Relaxed surfaces of BiCo2O6 (P-31m)

Miller indices refer to the conventional cell with roughly a = 4.9 Å, c = 4.6 Å. A slab's termination, or an adsorbate's site, needn't be the most stable one. Unless it was free, the lattice is the bulk crystal's, which may come from another functional.

A (0001) slab (4 Bi, 8 Co and 24 O atoms, net moment 8 μB), relaxed in r2SCAN:
36
Lattice="4.8633 0 0 0 8.4234 0 0 0 23.687" pbc="T T F"
Bi 4.822 0 7.514
O 1.818 0 8.503
O 3.933 1.613 8.483
O 3.933 6.81 8.483
O 1.511 2.596 8.579
O 4.321 4.212 8.584
O 1.511 5.827 8.579
Co 0.033 2.841 9.541
Co 0.033 5.582 9.541
Co 2.404 1.45 9.572
Co 2.404 6.973 9.572
O 3.111 0 10.545
O 0.879 1.541 10.6
O 3.32 2.673 10.578
O 0.649 4.212 10.609
O 3.32 5.75 10.578
O 0.879 6.883 10.6
Bi 4.837 0 11.836
Bi 2.458 4.212 11.851
O 1.783 0 13.078
O 3.974 1.538 13.109
O 1.553 2.671 13.087
O 4.184 4.212 13.142
O 1.553 5.752 13.087
O 3.974 6.885 13.109
Co 2.399 1.371 14.146
Co 0.028 2.761 14.115
Co 0.028 5.662 14.115
Co 2.399 7.053 14.146
O 2.974 0 15.103
O 0.921 1.616 15.108
O 0.921 6.808 15.108
O 3.362 2.598 15.204
O 0.614 4.212 15.184
O 3.362 5.825 15.204
Bi 2.473 4.212 16.173

A (0001) slab with H added as an adsorbate (8 Bi, 16 Co, 1 H and 48 O atoms, net moment 15 μB), relaxed in r2SCAN with the first 38 atoms held:
73
Lattice="4.8633 8.4234 0 -4.8633 8.4234 0 0 0 23.687" pbc="T T F"
Bi -0.041 8.423 6.264
Bi 4.822 8.423 6.264
O -0.93 1.613 7.233
O -0.93 6.81 7.233
O -0.93 10.037 7.233
O -0.93 15.234 7.233
O -0.542 4.212 7.334
O -3.353 5.827 7.329
O 1.511 5.827 7.329
O -3.045 8.423 7.253
O 1.818 8.423 7.253
O -3.353 11.02 7.329
O 1.511 11.02 7.329
O -0.542 12.635 7.334
Co 0.033 2.841 8.291
Co 0.033 5.582 8.291
Co -2.459 6.973 8.322
Co 2.404 6.973 8.322
Co -2.459 9.874 8.322
Co 2.404 9.874 8.322
Co 0.033 11.264 8.291
Co 0.033 14.006 8.291
O 0.879 1.541 9.35
O -1.543 2.673 9.328
O -1.543 5.75 9.328
O 3.32 5.75 9.328
O 0.879 6.883 9.35
O -1.753 8.423 9.295
O 3.111 8.423 9.295
O 0.879 9.964 9.35
O -1.543 11.097 9.328
O 0.879 15.306 9.35
O 0.649 4.212 9.359
O 0.649 12.635 9.359
Bi -2.405 4.212 10.601
Bi -0.026 8.423 10.586
Bi 4.837 8.423 10.586
Bi -2.405 12.635 10.601
O 1.527 2.654 11.828
O 1.554 5.746 11.844
O 1.783 8.423 11.833
O 1.554 11.1 11.844
O 1.527 14.193 11.828
O -0.678 4.205 11.886
O -0.889 6.891 11.863
O 3.97 6.9 11.888
O -3.09 8.423 11.885
O 3.97 9.947 11.888
O -0.889 9.956 11.863
O -0.678 12.642 11.886
Co 0.014 2.76 12.874
Co 0.025 5.652 12.858
Co -2.48 7.018 12.884
Co 2.387 7.059 12.909
Co -2.48 9.828 12.884
Co 2.387 9.788 12.909
Co 0.025 11.195 12.858
Co 0.014 14.087 12.874
O 0.938 1.629 13.874
O 0.607 4.214 13.937
O -1.515 5.795 13.929
O 0.894 6.828 13.853
O 2.948 8.423 13.883
O 0.894 10.019 13.853
O -1.515 11.052 13.929
O 0.607 12.633 13.937
O 0.938 15.217 13.874
O 3.352 5.831 13.97
O -1.853 8.423 13.984
H -0.879 8.423 13.997
O 3.352 11.016 13.97
Bi -2.404 4.206 14.929
Bi -2.404 12.641 14.929

A (0001) slab with CH3 added as an adsorbate (8 Bi, 1 C, 16 Co, 3 H and 48 O atoms, net moment 15 μB), relaxed in r2SCAN with the first 38 atoms held:
76
Lattice="4.8633 8.4234 0 -4.8633 8.4234 0 0 0 23.687" pbc="T T F"
Bi -0.041 8.423 6.264
Bi 4.822 8.423 6.264
O -0.93 1.613 7.233
O -0.93 6.81 7.233
O -0.93 10.037 7.233
O -0.93 15.234 7.233
O -0.542 4.212 7.334
O -3.353 5.827 7.329
O 1.511 5.827 7.329
O -3.045 8.423 7.253
O 1.818 8.423 7.253
O -3.353 11.02 7.329
O 1.511 11.02 7.329
O -0.542 12.635 7.334
Co 0.033 2.841 8.291
Co 0.033 5.582 8.291
Co -2.459 6.973 8.322
Co 2.404 6.973 8.322
Co -2.459 9.874 8.322
Co 2.404 9.874 8.322
Co 0.033 11.264 8.291
Co 0.033 14.006 8.291
O 0.879 1.541 9.35
O -1.543 2.673 9.328
O -1.543 5.75 9.328
O 3.32 5.75 9.328
O 0.879 6.883 9.35
O -1.753 8.423 9.295
O 3.111 8.423 9.295
O 0.879 9.964 9.35
O -1.543 11.097 9.328
O 0.879 15.306 9.35
O 0.649 4.212 9.359
O 0.649 12.635 9.359
Bi -2.405 4.212 10.601
Bi -0.026 8.423 10.586
Bi 4.837 8.423 10.586
Bi -2.405 12.635 10.601
O -3.31 5.746 11.845
O 1.525 5.775 11.823
O -3.094 8.423 11.845
O -3.31 11.101 11.845
O 1.525 11.072 11.823
O -0.891 1.553 11.856
O -0.678 4.226 11.886
O -0.897 6.904 11.884
O 1.796 8.423 11.863
O -0.897 9.943 11.884
O -0.678 12.62 11.886
O -0.892 15.294 11.855
Co 0.022 2.774 12.859
Co 0.015 5.669 12.873
Co 2.387 7.014 12.879
Co -2.478 7.059 12.911
Co -2.478 9.788 12.911
Co 2.387 9.832 12.879
Co 0.015 11.178 12.874
Co 0.022 14.073 12.859
O 0.908 1.633 13.873
O -1.524 2.642 13.928
O 0.602 4.216 13.938
O 0.94 6.809 13.867
O -1.923 8.423 13.887
O 3.084 8.423 13.915
O 0.941 10.038 13.867
O 0.602 12.631 13.938
O -1.524 14.205 13.928
O 0.908 15.214 13.873
O -1.504 5.841 13.972
O -1.504 11.006 13.973
Bi -2.41 4.238 14.923
Bi -2.41 12.61 14.923
C 2.893 8.422 15.311
H 1.83 8.417 15.567
H 3.386 7.536 15.712
H 3.377 9.313 15.713
